Relaxed structures from a DFT study of an O vacancy near the interface of amorphous HfO2 on amorphous In2O3

They can include metastable forms and reference structures, such as a clean host or a free molecule. Learned potentials proposed many of the starting structures, and made any amorphous part.

A reaction's end (HHf40In52O157, charge +1), relaxed in r2SCAN:
250
Lattice="11 0 0 0 11 0 0 0 26.2338" pbc="T T T"
O 10.821 9.448 0.005
O 9.504 7.082 0.239
Hf 7.707 8.075 0.224
O 5.816 9.398 0.248
Hf 5.601 5.408 0.327
O 10.992 4.542 0.424
In 1.816 5.653 0.531
O 3.911 6.383 0.488
In 9.811 0.214 0.636
O 1.034 0.772 0.59
O 7.704 0.857 0.736
O 2.723 3.628 1.007
O 2.764 9.615 1.134
In 5.722 0.287 1.398
In 0.753 2.882 1.44
In 4.284 8.222 1.392
O 3.772 1.211 1.612
O 6.517 7.064 1.59
O 8.639 9.296 1.653
O 9.881 1.962 1.899
In 10.728 8.28 1.898
O 1.52 7.188 2.05
In 7.902 2.842 2.057
O 5.572 4.546 2.11
In 2.103 0.111 2.465
O 6.085 1.965 2.644
In 4.175 3.021 2.716
O 1 4.709 2.907
O 8.242 4.701 3.021
O 0.19 10.129 3.063
O 5.626 10.123 3.233
O 1.355 1.916 3.301
O 4.269 7.449 3.373
In 7.506 9.172 3.353
In 6.478 5.903 3.453
In 10.139 5.301 3.615
O 10.032 7.424 3.734
In 2.355 6.393 3.775
In 10.265 1.41 3.93
O 8.228 1.982 4.103
O 3.492 4.479 4.179
O 7.164 7.546 4.481
O 2.673 10.53 4.508
In 6.326 0.924 4.586
O 4.339 1.97 4.664
In 1.562 3.576 4.672
O 10.415 3.392 4.78
In 4.232 9.012 4.829
O 7.898 10.421 4.947
In 0.785 9.553 5.035
O 2.24 8.009 5.25
O 6.403 4.985 5.417
In 8.285 3.561 5.529
O 1.265 5.564 5.564
O 10.712 0.443 5.695
O 9.219 5.469 5.668
In 8.954 7.496 5.65
In 4.787 3.69 5.827
In 3.196 0.839 6.146
O 6.679 2.366 6.237
O 5.089 10.657 6.163
O 1.834 2.533 6.446
O 10.362 8.87 6.47
O 4.609 7.888 6.625
In 8.99 10.527 6.676
In 10.753 4.933 7.012
In 2.615 6.714 6.981
In 6.012 6.321 7.144
O 4.17 5.177 7.242
O 7.571 7.88 7.174
O 9.631 3.101 7.44
In 0.321 1.582 7.532
O 4.202 2.314 7.481
O 1.876 10.88 7.623
In 6 1.359 7.904
In 5.708 9.319 7.863
O 1.56 5.014 8.138
O 7.398 10.75 8.085
O 10.071 6.461 8.288
O 10.117 0.106 8.399
In 2.966 3.608 8.545
O 7.277 5.141 8.596
O 1.697 7.698 8.562
In 0.387 9.285 8.577
O 4.704 10.94 9.031
In 8.263 7.172 9.076
O 5.936 7.645 9.108
In 8.699 3.506 9.345
O 1.502 2.165 9.366
In 2.663 0.35 9.612
O 6.626 2.374 9.63
In 0.694 6.086 9.697
O 9.562 8.865 9.676
O 10.438 4.392 10.004
In 8.62 10.816 9.988
O 4.039 4.183 10.194
In 6.029 4.481 10.18
O 1.34 9.993 10.447
O 9.332 1.821 10.637
In 5.578 0.817 10.888
O 6.678 10.012 10.873
In 0.36 2.903 11.08
O 7.918 7.322 11.175
In 5.676 8.018 11.161
O 7.828 4.275 11.308
O 3.568 7.456 11.272
O 3.599 1.127 11.362
O 0.464 7.17 11.44
O 1.674 4.744 11.54
O 5.731 5.912 11.725
In 9.689 8.294 11.786
In 1.992 8.624 11.873
In 3.654 5.438 11.952
O 9.041 10.316 12.047
In 8.277 2.601 12.428
O 6.72 1.209 12.536
O 0.978 1.626 12.737
In 7.664 5.887 12.731
O 10.244 3.702 12.881
In 0.225 5.54 12.931
In 3.057 2.274 13.034
O 4.459 3.74 13.127
O 5.834 8.679 13.199
In 7.199 10.265 13.208
In 10.508 0.045 13.29
O 0.191 9.084 13.265
O 9.497 6.82 13.394
O 3.128 9.132 13.559
O 9.267 1.593 14.013
O 7.2 3.527 14.186
O 1.627 3.972 14.233
O 3.991 6.126 14.175
O 3.657 1.095 14.649
Hf 0.144 2.71 14.596
O 6.71 6.07 14.575
O 0.784 6.48 14.733
Hf 4.528 8.134 14.709
O 8.698 9.317 14.655
Hf 5.397 4.37 14.81
In 2.253 10.517 14.801
O 0.506 0.627 15.125
Hf 10.416 8.061 15.086
O 6.873 0.389 15.183
Hf 2.434 5.543 15.516
Hf 7.948 2.243 15.604
O 9.701 3.67 15.639
O 1.165 8.92 15.661
O 6.16 8.468 15.875
O 3.616 3.914 15.968
O 3.834 9.826 16.11
Hf 4.936 0.674 16.226
O 9.226 6.565 16.247
O 5.913 2.64 16.296
O 3.326 7.247 16.325
Hf 7.154 6.864 16.433
Hf 8.073 10.1 16.464
O 9.146 0.85 16.572
O 0.929 2.528 16.655
O 5.734 5.382 16.722
O 10.018 9.36 16.845
Hf 9.42 4.777 17.273
Hf 2.233 8.612 17.293
Hf 0.077 0.863 17.36
O 1.759 5.153 17.377
O 8.091 3.243 17.47
O 6.228 10.759 17.546
Hf 2.627 3.22 17.733
O 3.773 1.264 17.751
O 7.84 8.402 17.777
O 1.525 10.559 17.817
Hf 6.28 3.983 17.994
O 0.633 7.563 18.093
O 7.687 5.633 18.225
O 4.392 3.719 18.65
O 10.613 4.539 18.807
Hf 9.902 8.656 18.771
O 8.539 10.422 18.777
O 10.168 1.602 19.054
O 1.638 1.809 19.085
Hf 6.646 9.668 19.116
O 2.963 9.079 19.164
Hf 1.146 5.934 19.333
Hf 2.913 0.182 19.367
O 5.897 7.844 19.385
O 3.168 6.523 19.632
O 2.147 4.131 19.65
O 9.101 7.202 19.9
O 6.242 4.492 20.067
O 4.87 10.313 20.146
Hf 0.286 2.994 20.18
Hf 7.212 6.38 20.195
O 10.523 9.907 20.23
Hf 4.098 4.877 20.312
Hf 9 0.595 20.421
Hf 4.118 8.142 20.534
O 7.205 1.733 20.56
H 3.882 1.47 20.749
O 0.537 7.421 20.675
O 7.271 10.212 21.027
O 0.279 4.904 21.233
O 1.943 10.794 21.213
O 9.598 2.467 21.346
O 8.477 5.086 21.265
O 5.236 6.486 21.303
Hf 5.693 0.697 21.64
Hf 0.834 9.113 21.722
Hf 7.454 3.422 21.795
Hf 9.921 6.47 21.848
O 1.121 2.447 22.01
O 3.19 4.591 22.026
O 7.691 7.512 21.965
O 2.822 8.139 22.05
O 9.338 0.08 22.374
O 5.486 2.619 22.381
O 9.979 8.478 22.61
O 4.221 10.934 22.772
Hf 2.424 1.014 22.902
Hf 8.04 9.498 22.859
O 6.443 4.777 23.048
Hf 1.318 4.396 23.072
O 0.694 6.448 23.2
Hf 10.196 1.756 23.308
Hf 6.358 6.768 23.367
O 6.793 0.231 23.51
O 8.206 2.743 23.507
O 6.044 8.803 23.481
Hf 4.497 4.196 23.566
O 1.129 9.023 23.801
O 0.772 0.567 23.867
O 2.974 2.75 23.87
O 9.272 6.225 23.884
O 4.489 6.314 23.868
O 10.747 3.611 24.031
Hf 2.6 7.252 23.986
Hf 4.986 10.237 24.55
O 2.446 5.175 24.566
Hf 10.458 7.837 24.668
O 8.515 8.93 24.767
O 3.105 0.348 24.917
O 3.514 8.835 24.921
O 9.316 1.085 25.025
Hf 7.397 1.757 25.102
O 6.844 6.53 25.337
In 9.405 4.73 25.359
O 5.022 3.804 25.483
O 5.469 1.058 25.576
O 1.277 7.385 25.607
Hf 1.754 9.997 25.599
In 3.54 2.176 25.912
O 7.812 3.591 26.185

A reaction's end (HHf40In52O157, charge +1), relaxed in r2SCAN:
250
Lattice="11 0 0 0 11 0 0 0 26.2338" pbc="T T T"
O 5.91 9.393 0.095
O 9.509 7.013 0.178
Hf 7.687 8.082 0.214
O 0.069 4.518 0.33
Hf 5.584 5.401 0.334
O 3.925 6.415 0.501
O 1.025 0.737 0.597
In 1.85 5.657 0.569
In 9.829 0.206 0.687
O 7.71 0.796 0.731
O 2.732 3.616 1.003
O 2.82 9.573 1.138
In 5.721 0.255 1.363
In 0.739 2.881 1.441
In 4.403 8.236 1.53
O 3.777 1.195 1.603
O 6.449 7.092 1.554
O 8.648 9.236 1.629
O 9.829 1.999 1.935
In 10.727 8.259 1.909
O 1.523 7.177 2.045
In 7.857 2.937 2.111
O 5.63 4.474 2.084
In 2.098 0.092 2.469
O 6.121 1.867 2.667
In 4.204 2.987 2.713
O 8.232 4.873 2.838
O 0.956 4.682 2.881
O 5.435 9.807 2.924
O 0.19 10.102 2.998
O 1.304 1.9 3.292
In 7.439 9.24 3.306
In 6.391 5.942 3.465
O 4.317 7.279 3.457
In 10.096 5.297 3.601
O 10.086 7.419 3.745
In 2.354 6.378 3.762
In 10.198 1.528 3.989
O 3.509 4.452 4.133
O 8.195 2.239 4.2
O 7.143 7.604 4.429
O 2.648 10.55 4.499
In 1.609 3.551 4.625
In 6.357 1.058 4.691
O 4.364 1.987 4.677
In 4.199 8.989 4.809
O 7.883 10.562 4.825
O 10.464 3.477 4.908
In 0.741 9.562 4.994
O 2.219 8.036 5.195
O 6.388 5.014 5.43
O 1.362 5.566 5.535
In 8.911 7.555 5.572
O 10.654 0.466 5.686
O 9.201 5.535 5.664
In 8.229 3.661 5.757
In 4.757 3.715 5.852
In 3.201 0.836 6.149
O 5.088 10.63 6.071
O 6.654 2.417 6.373
O 1.837 2.549 6.432
O 10.322 8.888 6.466
O 4.561 7.899 6.644
In 8.927 10.535 6.654
In 10.827 4.905 6.84
In 2.633 6.752 6.929
O 7.548 7.936 7.124
O 4.127 5.191 7.239
In 5.972 6.347 7.171
In 0.294 1.628 7.516
O 4.176 2.31 7.509
O 9.68 3.205 7.565
O 1.852 10.924 7.631
In 5.654 9.379 7.836
In 5.989 1.435 8.062
O 1.494 5.027 8.146
O 7.37 10.785 8.105
O 10.076 0.158 8.385
O 1.574 7.741 8.422
In 2.945 3.646 8.539
O 9.82 6.044 8.456
In 0.405 9.432 8.516
O 7.207 5.164 8.604
In 8.178 7.294 9.044
O 5.944 7.71 9.094
O 4.673 10.935 9.06
O 1.471 2.2 9.362
In 9.011 4.064 9.412
In 2.664 0.402 9.617
In 0.618 6.248 9.557
O 9.616 8.839 9.617
O 6.473 2.321 9.854
In 8.614 10.912 9.97
O 4.029 4.309 10.143
In 6.054 4.4 10.198
O 1.348 10.006 10.433
O 9.404 1.94 10.626
O 10.684 4.625 10.567
O 6.628 10.029 10.941
In 5.486 0.815 11.021
In 0.399 2.743 11.136
O 3.594 7.432 11.242
O 7.934 7.383 11.169
In 5.678 8.027 11.15
O 7.922 4.341 11.303
O 3.506 1.168 11.424
O 0.604 7.117 11.432
O 5.775 5.906 11.716
In 9.768 8.281 11.699
In 2.047 8.641 11.824
In 3.711 5.433 11.943
O 1.942 4.253 12.004
O 9.052 10.291 11.989
In 8.303 2.605 12.39
O 6.762 1.214 12.587
In 0.211 5.419 12.738
In 7.678 5.942 12.712
O 0.937 1.503 12.839
In 2.964 2.462 13.023
O 10.268 3.6 13.033
O 4.583 3.722 13.154
O 5.848 8.636 13.225
O 0.199 9.063 13.233
In 7.208 10.239 13.156
In 10.453 0.004 13.3
O 9.55 6.804 13.327
O 3.142 9.097 13.543
O 9.201 1.521 14.041
O 7.263 3.585 14.195
O 4.006 6.116 14.176
O 1.653 3.794 14.541
O 3.594 1.135 14.609
O 6.74 6.108 14.575
O 0.823 6.427 14.569
Hf 0.116 2.626 14.668
Hf 4.546 8.117 14.701
O 8.716 9.256 14.672
In 2.234 10.524 14.694
Hf 5.447 4.401 14.787
Hf 10.447 7.97 14.973
O 6.819 0.335 15.152
O 0.448 0.54 15.196
Hf 2.409 5.537 15.47
Hf 7.898 2.216 15.567
O 1.15 8.89 15.641
O 9.714 3.578 15.729
O 6.167 8.472 15.907
O 3.685 3.968 16.045
Hf 4.889 0.666 16.139
O 3.789 9.814 16.06
O 5.885 2.623 16.247
O 9.28 6.554 16.233
O 3.322 7.212 16.333
Hf 7.188 6.867 16.419
Hf 7.999 10.057 16.435
O 9.013 0.839 16.606
O 5.744 5.418 16.737
O 0.944 2.306 16.925
O 10.049 9.509 16.905
Hf 2.251 8.591 17.245
Hf 10.919 0.577 17.276
Hf 9.414 4.751 17.283
O 1.668 5.133 17.315
O 8.045 3.236 17.477
O 6.181 10.758 17.497
Hf 2.637 3.22 17.605
O 3.668 1.204 17.659
O 7.857 8.407 17.798
Hf 6.241 3.955 17.952
O 1.503 10.486 17.978
O 0.657 7.584 18.123
O 7.704 5.648 18.193
O 4.4 3.498 18.726
O 10.574 4.515 18.843
Hf 9.887 8.65 18.764
O 8.508 10.455 18.807
O 3.296 8.997 19.043
O 10.418 1.46 19.107
Hf 6.605 9.802 19.147
Hf 3.013 0.014 19.276
Hf 1.115 5.909 19.318
O 2.012 1.819 19.574
O 2.122 4.122 19.577
O 3.191 6.385 19.607
O 5.959 7.978 19.563
O 9.177 7.138 19.877
O 6.293 4.476 19.988
H 2.606 2.369 20.105
Hf 7.257 6.384 20.137
O 4.944 10.845 20.066
Hf 0.262 3.001 20.21
O 10.513 9.85 20.249
Hf 4.143 4.728 20.332
Hf 9.07 0.583 20.436
Hf 4.099 7.878 20.544
O 7.297 1.724 20.561
O 0.616 7.386 20.713
O 7.282 10.211 21.059
O 0.276 4.888 21.243
O 5.254 6.335 21.246
O 2.068 10.722 21.201
O 9.616 2.486 21.324
O 8.469 5.089 21.253
Hf 7.445 3.44 21.739
Hf 0.866 9.097 21.732
Hf 5.855 0.718 21.75
Hf 9.925 6.462 21.862
O 7.724 7.489 21.93
O 1.126 2.438 22.042
O 3.128 4.551 21.995
O 5.321 2.679 22.059
O 2.845 8.08 22.051
O 9.354 0.071 22.376
O 10.003 8.467 22.604
O 4.257 0.049 22.743
Hf 8.064 9.456 22.854
Hf 2.381 0.973 22.979
Hf 1.278 4.382 23.104
O 6.415 4.703 23.055
Hf 10.157 1.756 23.341
O 0.646 6.411 23.263
O 8.095 2.61 23.423
Hf 6.48 6.701 23.394
O 6.059 8.74 23.428
O 6.825 0.169 23.543
Hf 4.438 4.237 23.576
O 9.181 6.231 23.837
O 4.552 6.322 23.83
O 1.165 9.003 23.785
O 0.715 0.538 23.871
O 2.958 2.726 23.888
O 10.649 3.642 23.99
Hf 2.636 7.242 23.997
O 2.513 5.165 24.52
Hf 5.012 10.191 24.531
Hf 10.472 7.826 24.668
O 8.525 8.889 24.746
O 3.087 0.298 24.916
O 3.546 8.814 24.879
O 9.338 1.135 25.072
Hf 7.407 1.778 25.172
In 9.386 4.832 25.435
O 6.888 6.461 25.353
O 5.462 1.06 25.547
O 5.015 3.803 25.457
O 1.321 7.396 25.605
Hf 1.78 9.916 25.659
In 3.539 2.152 25.918
O 7.817 3.585 26.171
O 10.815 9.414 26.208
